Relaxed point defects in Ca6Sn2NF (Fm-3m)

Each is one defect in a periodic cell, named by the atoms that it adds and removes. Nearby atoms may have rearranged, and its site needn't be the most stable one. Unless it was free, the lattice is the bulk crystal's, which may come from another functional.

One N vacancy (Ca30F5N4Sn10, charge +3), relaxed in r2SCAN:
49
Lattice="0 9.7804 0 -9.7804 4.8902 -4.8902 -4.8902 4.8902 9.7804" pbc="T T T"
F -9.778 9.784 -4.887
Sn -7.389 7.272 -2.483
Sn -7.391 12.279 -2.478
Ca -9.799 14.671 -2.361
Ca -4.866 4.889 -2.333
Ca -9.766 9.779 -2.331
Ca -7.248 4.892 0.038
N -4.894 4.891 0.01
Ca -2.554 4.886 0.009
Ca -4.919 7.242 0.007
Ca 0 7.272 0.002
Ca -9.8 7.433 0.033
Ca -12.117 9.78 -0.021
N -9.777 9.781 0.012
Ca -7.428 9.777 -0.001
F -4.904 9.781 -0.025
Ca -2.527 9.782 -0.006
Ca -9.797 12.129 0.034
Ca -4.924 12.321 0.005
F -9.801 14.671 0.015
Sn -2.397 2.395 2.393
Ca -4.888 4.893 2.358
Sn -7.337 7.338 2.443
Sn -2.388 7.387 2.392
Ca -9.746 9.78 2.365
Sn -7.332 12.219 2.445
Ca -4.921 9.779 2.531
Sn -12.28 12.17 2.495
Ca -9.779 14.669 2.537
Sn -12.272 17.163 2.494
F -4.863 4.895 4.881
Ca -9.745 7.244 4.885
Ca -4.87 7.437 4.853
Ca -12.137 9.777 4.896
F -9.761 9.783 4.921
Ca -7.237 9.782 4.891
N -4.888 9.785 4.884
Ca -2.548 9.78 4.91
Ca -4.867 12.133 4.858
Ca -14.666 12.296 4.889
Ca -9.747 12.323 4.884
Ca -12.111 14.675 4.88
N -9.77 14.674 4.885
Ca -7.417 14.668 4.853
Ca -4.902 9.783 7.228
Ca -9.801 14.671 7.229
Ca -4.869 4.887 7.258
Sn -7.275 7.279 7.367
Sn -7.279 12.286 7.371

One N vacancy (Ca30F5N4Sn10, charge +1), loosely relaxed in r2SCAN:
49
Lattice="0 9.7804 0 -9.7804 4.8902 -4.8902 -4.8902 4.8902 9.7804" pbc="T T T"
F -9.779 9.782 -4.889
Sn -7.351 7.317 -2.468
Sn -7.355 12.244 -2.463
Ca -9.788 14.672 -2.44
Ca -4.879 4.891 -2.346
Ca -9.763 9.781 -2.342
Ca -7.246 4.894 0.013
N -4.896 4.889 0.007
Ca -2.551 4.885 0.011
Ca -4.907 7.244 0.001
Ca -0.003 7.327 -0.001
Ca -9.781 7.426 0.017
Ca -12.12 9.785 -0.02
N -9.769 9.781 0.004
Ca -7.412 9.778 -0.005
F -4.879 9.779 0.002
Ca -2.454 9.784 0.009
Ca -9.775 12.137 0.02
Ca -4.91 12.316 -0.002
F -9.789 14.672 -0.009
Sn -2.423 2.422 2.43
Ca -4.891 4.891 2.366
Sn -7.337 7.336 2.444
Sn -2.42 7.356 2.426
Ca -9.756 9.781 2.356
Sn -7.33 12.224 2.444
Ca -4.91 9.778 2.537
Sn -12.247 12.204 2.464
Ca -9.774 14.672 2.528
Sn -12.245 17.139 2.461
F -4.877 4.892 4.904
Ca -9.756 7.246 4.892
Ca -4.892 7.427 4.87
Ca -12.212 9.776 4.882
F -9.788 9.783 4.892
Ca -7.254 9.782 4.896
N -4.897 9.783 4.89
Ca -2.545 9.776 4.91
Ca -4.887 12.137 4.874
Ca -14.665 12.237 4.892
Ca -9.759 12.318 4.89
Ca -12.115 14.677 4.879
N -9.771 14.673 4.887
Ca -7.42 14.668 4.878
Ca -4.905 9.782 7.235
Ca -9.787 14.671 7.24
Ca -4.879 4.888 7.335
Sn -7.311 7.316 7.355
Sn -7.316 12.244 7.357

One N vacancy (Ca30F5N4Sn10, charge +2, atomic moments summing to 0.3 μB), relaxed in r2SCAN:
49
Lattice="0 9.7804 0 -9.7804 4.8902 -4.8902 -4.8902 4.8902 9.7804" pbc="T T T"
Ca -9.775 7.392 -4.888
Sn -7.368 7.297 -2.486
Sn -7.371 12.269 -2.483
Ca -9.799 14.672 -2.374
Ca -4.874 4.891 -2.344
Ca -9.765 9.781 -2.339
Ca -7.251 4.893 0.033
N -4.899 4.887 0.001
Ca -2.557 4.888 0.027
Ca -4.921 7.239 0.009
Ca 0.001 7.277 0
Ca -9.781 7.427 0.039
Ca -12.116 9.785 -0.026
N -9.774 9.778 0.003
Ca -7.425 9.78 0.002
F -4.898 9.777 -0.02
Ca -2.519 9.783 0.014
Ca -9.776 12.13 0.043
Ca -4.922 12.317 0.007
F -9.803 14.668 0.009
Sn -2.396 2.408 2.412
Ca -4.89 4.892 2.352
Sn -7.333 7.341 2.447
Sn -2.396 7.38 2.413
Ca -9.746 9.782 2.355
Sn -7.329 12.228 2.449
Ca -4.92 9.781 2.533
Sn -12.269 12.188 2.485
Ca -9.774 14.673 2.535
Sn -12.265 17.159 2.482
F -4.865 4.889 4.879
Ca -9.743 7.239 4.887
Ca -4.89 7.427 4.851
Ca -12.151 9.78 4.878
F -9.771 9.779 4.908
Ca -7.245 9.783 4.891
N -4.895 9.779 4.885
Ca -2.553 9.779 4.918
Ca -4.883 12.13 4.854
Ca -9.744 12.318 4.885
Ca -12.112 14.677 4.869
N -9.77 14.669 4.887
Ca -7.418 14.672 4.861
Ca -4.901 9.783 7.226
Ca -9.792 14.673 7.232
Ca -4.867 4.891 7.262
Sn -7.292 7.3 7.38
Sn -7.298 12.267 7.381
F -4.89 9.779 9.779

One Sn vacancy (Ca30F5N5Sn9, charge +4), relaxed in r2SCAN:
49
Lattice="0 9.7804 0 -9.7804 4.8902 -4.8902 -4.8902 4.8902 9.7804" pbc="T T T"
F -9.767 9.78 -4.88
Sn -7.333 12.223 -2.453
Ca -9.911 14.523 -2.538
Ca -4.753 4.745 -2.364
Ca -9.905 9.928 -2.332
N -4.878 4.875 -0.009
Ca -2.513 4.862 0.006
N -9.769 9.794 0.004
F -4.897 9.77 -0.024
Ca -2.375 9.758 -0.014
N -0.005 9.768 -0.002
Ca -4.835 12.287 0.032
F -9.738 14.684 -0.018
Ca -7.217 4.743 0.133
Ca -4.781 7.227 0.111
Ca -9.877 7.443 0.104
Ca -12.159 9.793 0.056
Ca -7.424 9.924 0.131
Ca -9.812 12.16 0.06
Sn -7.333 7.336 2.308
Sn -2.309 2.448 2.427
Ca -4.826 4.867 2.384
Ca -9.793 9.807 2.373
Sn -12.26 17.118 2.418
Sn -2.454 7.327 2.484
Ca -4.847 9.769 2.539
Sn -7.292 12.226 2.463
Ca -9.764 14.691 2.506
Sn -12.232 12.23 2.574
Ca -12.338 9.633 4.749
Ca -9.743 7.271 4.818
Ca -7.233 9.797 4.848
Ca -9.682 12.334 4.771
Ca -7.4 14.679 4.828
Ca -12.136 14.817 4.751
F -4.887 4.894 4.884
Ca -4.889 7.426 4.884
F -9.806 9.797 4.904
N -4.885 9.782 4.885
Ca -2.541 9.792 4.915
Ca -4.888 12.138 4.884
N -9.789 14.685 4.878
Ca -4.928 9.772 7.23
Ca -9.655 14.818 7.214
Sn -7.32 7.323 7.281
Sn -7.469 12.222 7.346
Ca -4.957 4.87 7.389
Ca -4.999 7.228 9.662
Ca -4.942 12.29 9.736

One Sn vacancy (Ca30F5N5Sn9, charge +1, atomic moments summing to 0.3 μB), loosely relaxed in r2SCAN:
49
Lattice="0 9.7804 0 -9.7804 4.8902 -4.8902 -4.8902 4.8902 9.7804" pbc="T T T"
N -9.765 4.9 -4.873
F -9.759 9.775 -4.874
Sn -7.333 12.236 -2.45
Ca -9.824 14.633 -2.511
Ca -4.84 4.848 -2.39
Ca -9.829 9.822 -2.34
Ca -7.259 4.847 0.042
N -4.902 4.899 -0.027
Ca -2.53 4.878 -0.004
Ca -4.87 7.246 0.018
Ca -9.828 7.416 0.043
Ca -12.155 9.788 0.019
N -9.79 9.786 0.005
F -4.902 9.773 -0.024
Ca -2.358 9.777 -0.002
Ca -9.812 12.146 0.032
Ca -4.866 12.306 0.012
F -9.794 14.651 0.021
Ca -7.437 9.828 0.053
Sn -2.43 2.45 2.44
Ca -4.878 4.884 2.354
Sn -7.326 7.34 2.415
Sn -2.451 7.331 2.441
Ca -9.791 9.789 2.359
Sn -7.315 12.226 2.441
Sn -12.237 17.118 2.433
Ca -4.874 9.78 2.529
Sn -12.234 12.233 2.465
Ca -9.768 14.675 2.521
Ca -9.739 7.256 4.845
Ca -12.298 9.727 4.836
Ca -9.732 12.308 4.835
Ca -12.121 14.724 4.828
F -4.887 4.889 4.885
Ca -4.891 7.422 4.884
F -9.756 9.759 4.858
Ca -7.235 9.785 4.86
N -4.889 9.781 4.886
Ca -2.543 9.78 4.905
Ca -4.886 12.139 4.886
N -9.769 14.677 4.878
Ca -7.403 14.668 4.858
Ca -4.905 9.779 7.243
Ca -9.729 14.715 7.224
Sn -7.323 7.329 7.324
Sn -7.351 12.228 7.333
Ca -4.901 4.883 7.418
Ca -4.899 7.247 9.754
Ca -4.912 12.307 9.757

One interstitial F atom (Ca30F6N5Sn10, charge +1), loosely relaxed in r2SCAN:
51
Lattice="0 9.7804 0 -9.7804 4.8902 -4.8902 -4.8902 4.8902 9.7804" pbc="T T T"
Ca -9.766 7.252 -4.861
F -9.772 9.798 -4.864
Ca -9.751 12.302 -4.854
Ca -4.977 9.677 -2.489
Ca -9.748 14.669 -2.507
Sn -7.369 7.308 -2.421
Sn -7.313 12.222 -2.434
Ca -4.935 4.934 -2.346
Ca -9.791 9.761 -2.336
F -3.613 10.994 -1.239
Ca -7.271 4.866 0.042
N -4.902 4.866 0.012
Ca -2.545 4.941 0.024
Ca -9.795 7.403 0.026
Ca -12.149 9.754 0.005
N -9.809 9.762 0.017
N -0.012 9.78 0.008
Ca -9.798 12.122 0.022
F -9.8 14.654 0.01
Ca -4.956 7.225 0.063
Ca -7.454 9.748 0.054
Ca -2.367 9.67 0.114
Ca -4.963 12.281 0.067
F -5.11 9.584 0.197
Sn -2.46 2.42 2.433
Ca -4.889 4.86 2.375
Ca -9.819 9.767 2.37
Sn -12.239 17.113 2.45
Sn -7.368 7.303 2.499
Sn -2.445 7.311 2.48
Sn -12.246 12.227 2.457
Sn -7.37 12.222 2.483
Ca -9.826 14.667 2.549
Ca -4.946 9.742 2.56
Ca -7.289 9.855 4.841
F -4.891 4.86 4.89
Ca -9.808 7.247 4.886
Ca -4.831 7.386 4.859
N -4.94 9.741 4.945
Ca -12.319 9.793 4.894
F -9.811 9.801 4.887
Ca -2.542 9.767 4.881
Ca -4.901 12.137 4.899
Ca -9.806 12.308 4.886
Ca -12.15 14.661 4.931
N -9.798 14.668 4.921
Ca -7.44 14.66 4.865
Sn -7.189 7.52 7.18
Ca -4.807 9.849 7.287
Ca -4.876 4.872 7.428
Sn -7.341 12.247 7.351

One interstitial F atom (Ca30F6N5Sn10, charge -1), loosely relaxed in r2SCAN:
51
Lattice="0 9.7804 0 -9.7804 4.8902 -4.8902 -4.8902 4.8902 9.7804" pbc="T T T"
Ca -9.743 14.712 -2.622
Sn -7.342 7.328 -2.484
Sn -7.35 12.205 -2.474
Ca -4.917 4.854 -2.397
Ca -9.828 9.766 -2.387
F -10.594 13.885 -0.843
N -4.898 4.831 -0.065
Ca -2.561 4.843 -0.043
Ca -7.221 4.856 -0.02
Ca -4.911 7.199 -0.022
Ca -9.78 7.438 -0.001
Ca -0.043 7.401 -0.022
Ca -2.377 9.737 -0.016
Ca -12.157 9.772 -0.044
N -9.793 9.76 -0.018
Ca -7.432 9.75 -0.011
F -4.913 9.763 -0.028
Ca -9.769 12.092 0.007
Ca -4.897 12.27 -0.025
F -9.271 15.156 0.534
Ca -4.911 4.857 2.312
Sn -2.602 7.152 2.269
Ca -9.783 9.764 2.346
Sn -2.469 2.414 2.415
Sn -12.243 12.208 2.434
Sn -7.329 12.197 2.442
Sn -12.252 17.111 2.446
Sn -7.291 7.398 2.509
Ca -4.896 9.74 2.523
Ca -9.793 14.65 2.586
Ca -12.329 9.751 4.825
F -4.912 4.861 4.872
Ca -9.782 7.234 4.891
Ca -4.888 7.419 4.852
F -9.804 9.758 4.87
Ca -7.262 9.762 4.871
N -4.927 9.784 4.894
Ca -2.585 9.829 4.927
Ca -4.937 12.136 4.863
Ca -9.787 12.292 4.894
Ca -12.156 14.66 4.898
N -9.79 14.655 4.927
Ca -7.43 14.672 4.88
Ca -4.918 9.77 7.238
Sn -7.345 7.306 7.315
Sn -7.359 12.206 7.301
Ca -9.792 14.649 7.254
Ca -4.91 4.865 7.374
Ca -4.913 7.238 9.718
F -4.898 9.751 9.744
N -4.909 14.655 9.703

One interstitial N atom (Ca30F5N6Sn10, charge +1), relaxed in r2SCAN:
51
Lattice="0 9.7804 0 -9.7804 4.8902 -4.8902 -4.8902 4.8902 9.7804" pbc="T T T"
F -9.776 9.785 -4.886
Ca -9.81 14.718 -2.534
Ca -4.836 4.938 -2.364
Sn -7.328 7.333 -2.439
Sn -7.315 12.224 -2.438
Ca -9.818 9.723 -2.347
Ca -9.813 12.141 -0.061
N -0.017 0.023 0.005
Ca -7.227 4.949 -0.026
N -4.869 4.894 -0.007
Ca -2.509 4.925 0.01
Ca -4.874 7.259 0.011
Ca -9.739 7.414 0.048
Ca -7.413 9.725 -0.037
Ca -2.347 9.749 0.007
Ca -12.143 9.833 0.026
N -9.778 9.778 -0.003
F -4.882 9.782 -0.009
Ca -4.822 12.318 -0.017
F -9.775 14.667 0
Ca -9.736 9.835 2.34
Sn -7.319 12.225 2.347
Ca -4.885 4.891 2.357
Sn -7.331 7.334 2.441
Sn -2.442 7.336 2.436
Sn -12.226 12.223 2.424
Sn -12.241 17.113 2.427
Sn -2.454 2.442 2.532
Ca -4.891 9.778 2.524
Ca -9.743 14.621 2.524
F -4.894 4.885 4.886
Ca -9.851 7.25 4.906
Ca -4.9 7.407 4.869
Ca -12.303 9.712 4.879
Ca -7.268 9.741 4.871
Ca -2.546 9.72 4.906
F -9.778 9.773 4.88
N -4.906 9.773 4.888
Ca -14.609 12.144 4.894
Ca -4.953 12.13 4.899
Ca -9.838 12.305 4.873
N -9.759 14.645 4.876
Ca -12.144 14.736 4.886
Ca -7.431 14.701 4.873
N -12.223 17.114 4.881
Ca -14.595 17.198 4.863
Ca -4.939 9.728 7.243
Ca -9.729 14.622 7.236
Sn -7.337 12.22 7.298
Ca -4.935 4.937 7.425
Sn -7.329 7.337 7.363

One interstitial N atom (Ca30F5N6Sn10, charge -1), relaxed in r2SCAN:
51
Lattice="0 9.7804 0 -9.7804 4.8902 -4.8902 -4.8902 4.8902 9.7804" pbc="T T T"
Ca -9.761 14.683 -2.611
Sn -7.312 7.324 -2.532
Sn -7.31 12.268 -2.527
Ca -9.704 9.795 -2.367
Ca -4.903 9.785 -2.421
Ca -7.105 4.912 -0.221
N -4.764 4.909 -0.116
Ca -2.444 4.901 -0.104
Ca -9.705 7.411 -0.072
Ca -4.783 7.368 -0.075
Ca -2.439 9.793 -0.054
Ca -9.699 12.179 -0.064
Ca -4.789 12.229 -0.094
F -9.805 14.686 -0.107
Ca -12.052 9.802 0.002
N -9.688 9.796 0.009
Ca -7.235 9.793 -0.004
N -4.866 9.799 -0.014
Ca -4.665 4.9 2.236
Ca -9.677 9.795 2.318
Ca -4.824 9.811 2.343
Sn -2.346 2.497 2.432
Sn -7.292 6.815 2.41
Sn -2.342 7.312 2.428
F -7.332 9.774 2.447
Sn -12.161 12.238 2.395
Sn -7.28 12.762 2.404
Sn -12.16 17.138 2.396
Ca -9.894 14.686 2.519
Ca -4.802 7.413 4.816
N -14.609 9.798 4.822
Ca -12.278 9.793 4.838
F -9.622 9.802 4.76
Ca -7.156 9.806 4.797
N -4.842 9.798 4.794
Ca -2.48 9.79 4.761
Ca -4.791 12.187 4.829
F -14.604 14.687 4.824
F -4.736 4.9 4.897
Ca -9.764 7.232 4.907
Ca -9.771 12.361 4.898
Ca -12.121 14.689 4.913
N -9.785 14.685 4.885
Ca -7.426 14.682 5.011
Sn -7.236 7.378 7.231
Ca -4.806 9.792 7.164
Sn -7.228 12.21 7.232
Ca -4.845 4.914 7.376
Ca -9.637 9.805 7.351
Ca -4.865 7.254 9.728
Ca -4.864 12.341 9.722

One interstitial N atom (Ca30F5N6Sn10, charge -3), loosely relaxed in r2SCAN:
51
Lattice="0 9.7804 0 -9.7804 4.8902 -4.8902 -4.8902 4.8902 9.7804" pbc="T T T"
N -9.79 14.594 -4.866
Ca -9.791 14.663 -2.516
Ca -5.019 4.349 -2.443
Sn -7.364 7.297 -2.431
Ca -9.775 9.723 -2.356
Sn -7.602 12.201 -2.101
Ca -4.818 7.18 -0.264
Ca -2.551 4.722 -0.098
Ca -2.365 9.882 -0.069
N -4.887 4.813 -0.001
Ca -7.259 4.896 0.009
F -0.053 4.905 -0.005
Ca -9.827 7.386 0.035
Ca -12.174 9.746 -0.036
N -9.833 9.735 0.02
Ca -7.445 9.726 0.001
Ca -9.885 12.094 0.049
F -9.843 14.659 0.031
Ca -0.312 7.373 0.081
F -4.854 9.81 0.061
Ca -4.985 12.266 0.283
Ca -4.89 5.008 2.322
Sn -7.246 7.326 2.313
Sn -12.233 17.09 2.329
Sn -2.425 2.412 2.433
Ca -9.835 9.865 2.374
Sn -12.225 12.197 2.417
Sn -2.512 7.291 2.476
Ca -4.906 9.624 2.511
Sn -7.376 12.188 2.471
Ca -9.814 14.479 2.542
Ca -9.397 7.246 4.539
F -4.887 4.849 4.85
F -9.648 9.827 4.789
Ca -4.841 12.113 4.805
N -9.702 14.643 4.834
Ca -4.971 7.394 4.948
Ca -2.546 9.721 4.859
N -4.884 9.757 4.88
Ca -7.241 9.917 4.94
Ca -14.419 12.072 4.864
Ca -7.399 14.458 4.938
Ca -12.227 9.238 5.045
Ca -12.007 15.248 5.025
Ca -9.95 12.327 5.115
N -10.948 17.244 6.06
Ca -9.876 15.239 7.139
Sn -7.18 7.297 7.342
Ca -4.813 9.79 7.268
Sn -7.294 12.196 7.318
Ca -4.799 4.807 7.468

One interstitial N atom (Ca30F5N6Sn10, charge -2, atomic moments summing to 0.5 μB), loosely relaxed in r2SCAN:
51
Lattice="0 9.7804 0 -9.7804 4.8902 -4.8902 -4.8902 4.8902 9.7804" pbc="T T T"
Ca -9.744 14.684 -2.61
Sn -7.31 7.313 -2.532
Sn -7.312 12.276 -2.53
Ca -9.686 9.795 -2.367
Ca -4.879 9.792 -2.434
Ca -7.125 4.909 -0.131
N -4.785 4.906 -0.093
Ca -2.465 4.9 -0.063
Ca -4.802 7.372 -0.06
Ca -4.808 12.22 -0.069
F -9.783 14.687 -0.099
Ca -9.686 7.422 -0.049
Ca -12.047 9.796 0
N -9.689 9.796 -0.006
Ca -7.223 9.794 0.008
N -4.846 9.796 -0.031
Ca -2.441 9.797 -0.039
Ca -9.685 12.17 -0.044
Ca -4.759 4.902 2.258
Ca -9.63 9.795 2.315
Ca -4.86 9.8 2.341
Sn -2.339 2.499 2.43
Sn -7.295 6.952 2.419
Sn -2.337 7.307 2.426
F -7.3 9.797 2.427
Sn -12.169 12.245 2.395
Sn -7.292 12.639 2.413
Sn -12.167 17.126 2.395
Ca -9.8 14.686 2.501
Ca -4.821 7.424 4.801
N -14.606 9.797 4.817
Ca -12.27 9.793 4.817
F -9.656 9.8 4.778
Ca -7.164 9.799 4.761
N -4.836 9.799 4.805
Ca -2.483 9.793 4.77
Ca -4.818 12.176 4.807
F -14.604 14.687 4.826
F -4.759 4.905 4.883
Ca -9.743 7.239 4.883
Ca -9.746 12.355 4.877
Ca -12.101 14.687 4.887
N -9.769 14.687 4.864
Ca -7.411 14.682 4.931
Sn -7.236 7.379 7.244
Ca -4.832 9.792 7.158
Sn -7.237 12.209 7.246
Ca -4.862 4.908 7.366
Ca -9.665 9.799 7.369
Ca -4.863 7.255 9.727
Ca -4.862 12.339 9.724

One interstitial Sn atom (Ca30F5N5Sn11, charge +2), loosely relaxed in r2SCAN:
51
Lattice="0 9.7804 0 -9.7804 4.8902 -4.8902 -4.8902 4.8902 9.7804" pbc="T T T"
Ca -9.779 12.367 -4.819
Ca -9.471 5.305 -2.591
Ca -4.996 4.815 -2.451
Sn -7.271 7.462 -2.505
Sn -7.399 12.24 -2.454
Ca -9.753 9.814 -2.334
Sn -11.361 13.093 -1.712
Ca -2.636 4.636 -0.249
Ca -5.043 7.153 -0.225
N -5.01 4.746 -0.136
Ca -7.301 4.881 -0.052
Ca -5 12.215 -0.096
Ca -7.369 9.724 0.038
Ca -12.097 9.83 0.043
F -4.87 9.766 0.017
Ca -2.327 9.843 0.027
Ca -9.727 7.487 0.071
N -9.735 9.817 0.052
Ca -9.519 12.135 0.343
F -9.611 14.933 0.274
Ca -12.256 14.97 0.343
Sn -3.059 6.608 1.902
Ca -5.14 4.613 2.278
Ca -9.726 9.73 2.428
Sn -2.418 2.483 2.464
Sn -7.235 7.342 2.475
Sn -12.165 12.278 2.457
Sn -12.2 17.212 2.541
Ca -4.815 9.816 2.596
Sn -7.307 12.14 2.56
Ca -9.671 14.752 2.604
Ca -12.278 9.811 4.784
F -4.868 4.888 4.932
Ca -9.75 7.263 4.923
Ca -4.798 7.451 4.915
F -9.769 9.767 4.888
Ca -7.196 9.751 4.928
N -14.643 9.853 4.883
Ca -9.741 12.339 4.903
Ca -12.109 14.724 4.889
N -9.738 14.706 4.929
N -4.822 9.819 4.953
Ca -4.911 12.182 4.957
Ca -7.379 14.718 4.956
Sn -7.32 7.297 7.288
Ca -4.907 9.844 7.304
Ca -9.733 14.666 7.26
Ca -4.903 4.888 7.421
Sn -7.34 12.222 7.369
Ca -4.846 7.333 9.654
F -4.891 9.792 9.761

One interstitial Sn atom (Ca30F5N5Sn11, charge +4), relaxed in r2SCAN:
51
Lattice="0 9.7804 0 -9.7804 4.8902 -4.8902 -4.8902 4.8902 9.7804" pbc="T T T"
Ca -9.736 14.598 -2.56
Sn -7.33 12.191 -2.508
Sn -7.353 7.301 -2.397
Ca -9.748 9.771 -2.381
Ca -4.941 4.883 -2.34
Sn -2.46 2.424 -0.026
N -4.969 4.912 0.008
Ca -7.345 4.97 0.017
Ca -2.599 5.369 0.015
Ca -5.113 7.268 0.038
Ca -2.299 9.253 -0.016
N -9.8 9.748 -0.018
Ca -7.468 9.696 0.012
F -5.01 9.693 0.003
Ca -9.744 12.115 -0.024
Ca -5.401 12.31 -0.021
F -9.789 14.641 -0.007
Ca -9.777 7.399 0.095
Ca -12.139 9.841 0.065
Ca -4.924 4.844 2.344
Ca -9.781 9.793 2.357
Sn -12.214 12.19 2.422
Sn -12.213 17.072 2.371
Sn -7.366 7.312 2.497
Sn -2.434 7.316 2.508
Ca -4.91 9.766 2.503
Sn -7.37 12.193 2.452
Ca -9.801 14.585 2.515
Sn -2.418 2.422 2.683
Ca -9.808 7.2 4.77
Ca -4.876 7.382 4.793
Ca -7.269 9.835 4.79
Ca -7.44 14.536 4.804
Ca -14.459 17.118 4.829
F -4.904 4.855 4.881
Ca -12.231 9.639 4.856
F -9.783 9.74 4.871
N -4.9 9.747 4.88
Ca -14.188 12.061 4.91
Ca -9.836 12.266 4.901
N -9.781 14.633 4.888
F -14.577 14.708 4.874
Ca -12.115 14.677 4.864
N -14.605 19.473 4.866
Ca -2.535 9.661 4.972
Ca -4.919 12.109 4.967
Sn -7.377 7.285 7.047
Ca -4.896 9.724 7.258
Sn -7.363 12.188 7.26
Ca -9.83 14.618 7.253
Ca -4.873 4.87 7.416

One interstitial Sn atom (Ca30F5N5Sn11, charge -2), loosely relaxed in r2SCAN:
51
Lattice="0 9.7804 0 -9.7804 4.8902 -4.8902 -4.8902 4.8902 9.7804" pbc="T T T"
Ca -9.461 7.176 -4.55
Ca -9.918 14.328 -2.558
Sn -7.331 5.993 -2.456
Sn -7.328 8.677 -2.455
Sn -7.332 12.22 -2.45
Ca -4.747 4.553 -2.342
Ca -9.908 10.104 -2.316
Ca -5.208 7.182 -0.349
Ca -9.431 7.474 -0.324
Ca -2.513 4.913 0.019
Ca -12.136 9.657 0.046
Ca -2.374 9.804 -0.027
Ca -7.202 4.554 0.127
N -4.815 4.788 0.062
N -9.844 9.881 0.076
F -4.783 9.927 0.104
Ca -7.453 10.112 0.128
F -9.885 14.525 0.099
Ca -9.974 12.164 0.17
Ca -4.716 12.284 0.196
Sn -12.241 17.108 2.345
Ca -4.845 5.011 2.36
Sn -7.3 7.344 2.369
Ca -9.802 9.748 2.375
Sn -2.37 2.444 2.48
Sn -2.536 7.338 2.466
Ca -4.865 9.687 2.516
Sn -12.265 12.226 2.514
Sn -7.31 12.213 2.54
Ca -9.75 14.643 2.508
Ca -9.576 7.273 4.721
Ca -12.352 9.447 4.765
F -9.673 9.636 4.787
Ca -7.419 14.546 4.834
N -9.712 14.772 4.807
Ca -12.1 14.997 4.756
F -4.89 4.883 4.886
Ca -4.889 7.425 4.883
N -4.888 9.776 4.886
Ca -7.255 9.866 4.861
Ca -2.52 9.862 4.911
Ca -4.886 12.131 4.886
Ca -10.126 12.362 5.196
Ca -9.644 14.993 7.204
Sn -7.234 7.338 7.307
Ca -4.911 9.683 7.257
Sn -7.408 12.224 7.29
Ca -4.936 5.013 7.411
Ca -5.057 12.281 9.57
F -4.994 9.93 9.657
N -4.963 14.568 9.708

One interstitial Sn atom (Ca30F5N5Sn11, charge +1, atomic moments summing to 0.5 μB), loosely relaxed in r2SCAN:
51
Lattice="0 9.7804 0 -9.7804 4.8902 -4.8902 -4.8902 4.8902 9.7804" pbc="T T T"
Ca -9.39 5.252 -2.606
Sn -7.37 12.237 -2.463
Ca -5.003 4.919 -2.411
Sn -7.209 7.431 -2.433
Ca -9.639 9.632 -2.341
Ca -2.616 4.643 -0.245
N -4.984 4.775 -0.095
Ca -2.311 9.972 -0.11
Ca -9.827 12.166 -0.064
Ca -5.009 12.256 -0.136
Ca -7.281 4.884 -0.026
N -9.731 9.772 0.035
Ca -7.381 9.797 0.034
F -4.871 9.827 0.013
Ca -4.826 7.159 0.072
Ca -9.644 7.446 0.161
Ca -0.107 7.484 0.178
Ca -12.09 9.633 0.156
F -9.619 14.872 0.237
Ca -12.297 14.981 0.385
Ca -5.15 4.624 2.309
Sn -2.678 6.194 2.264
Ca -9.691 9.861 2.392
Sn -12.162 12.264 2.423
Sn -2.431 2.445 2.457
Sn -7.235 7.36 2.488
Sn -7.378 12.186 2.485
Ca -4.979 9.948 2.596
Ca -9.656 14.654 2.584
Sn -12.192 17.188 2.563
Sn -2.044 8.701 2.785
Ca -14.543 12.205 4.735
Ca -4.686 7.475 4.812
Ca -12.256 9.766 4.76
Ca -9.756 7.261 4.908
F -9.758 9.792 4.896
N -14.602 9.875 4.85
Ca -9.736 12.339 4.918
F -14.595 14.617 4.853
Ca -12.102 14.738 4.869
N -9.737 14.693 4.925
F -4.923 4.81 4.977
Ca -7.229 9.714 4.963
N -4.882 9.856 4.974
Ca -5.005 12.18 5.002
Ca -7.384 14.748 4.971
Sn -7.31 7.317 7.278
Ca -4.93 9.827 7.314
Ca -9.765 14.639 7.269
Ca -4.868 4.876 7.409
Sn -7.342 12.233 7.416

One interstitial Sn atom (Ca30F5N5Sn11, charge +3, atomic moments summing to 0.5 μB), relaxed in r2SCAN:
51
Lattice="0 9.7804 0 -9.7804 4.8902 -4.8902 -4.8902 4.8902 9.7804" pbc="T T T"
Ca -9.764 14.621 -2.56
Sn -7.346 12.195 -2.503
Sn -7.34 7.299 -2.404
Ca -9.79 9.741 -2.372
Ca -4.916 4.864 -2.342
Sn -2.457 2.418 -0.025
N -4.961 4.898 0.007
Ca -7.337 4.958 0.01
Ca -2.583 5.349 0.014
Ca -5.108 7.259 0.038
Ca -2.319 9.264 -0.022
Ca -7.464 9.695 -0.001
F -5.03 9.666 0.002
N -9.791 9.76 -0.004
Ca -9.742 12.116 -0.034
Ca -5.385 12.298 -0.026
F -9.788 14.643 -0.005
Ca -9.781 7.405 0.09
Ca -12.136 9.839 0.061
Ca -4.907 4.825 2.347
Ca -9.772 9.8 2.358
Sn -12.214 12.192 2.423
Sn -12.214 17.078 2.381
Sn -7.366 7.306 2.488
Sn -2.44 7.313 2.507
Ca -4.868 9.802 2.508
Sn -7.37 12.191 2.451
Ca -9.807 14.58 2.514
Sn -2.42 2.431 2.743
Ca -9.801 7.196 4.777
Ca -4.887 7.392 4.79
Ca -7.256 9.824 4.799
Ca -7.444 14.541 4.809
Ca -14.467 17.127 4.832
F -4.901 4.855 4.88
Ca -12.238 9.647 4.864
F -9.788 9.739 4.873
N -4.899 9.748 4.88
Ca -14.199 12.079 4.908
Ca -9.839 12.266 4.909
N -9.79 14.622 4.874
F -14.557 14.727 4.875
Ca -12.118 14.684 4.873
N -14.615 19.485 4.868
Ca -2.544 9.672 4.964
Ca -4.911 12.102 4.969
Sn -7.376 7.281 6.995
Ca -9.786 14.646 7.244
Ca -4.933 9.689 7.254
Sn -7.357 12.187 7.26
Ca -4.891 4.889 7.416
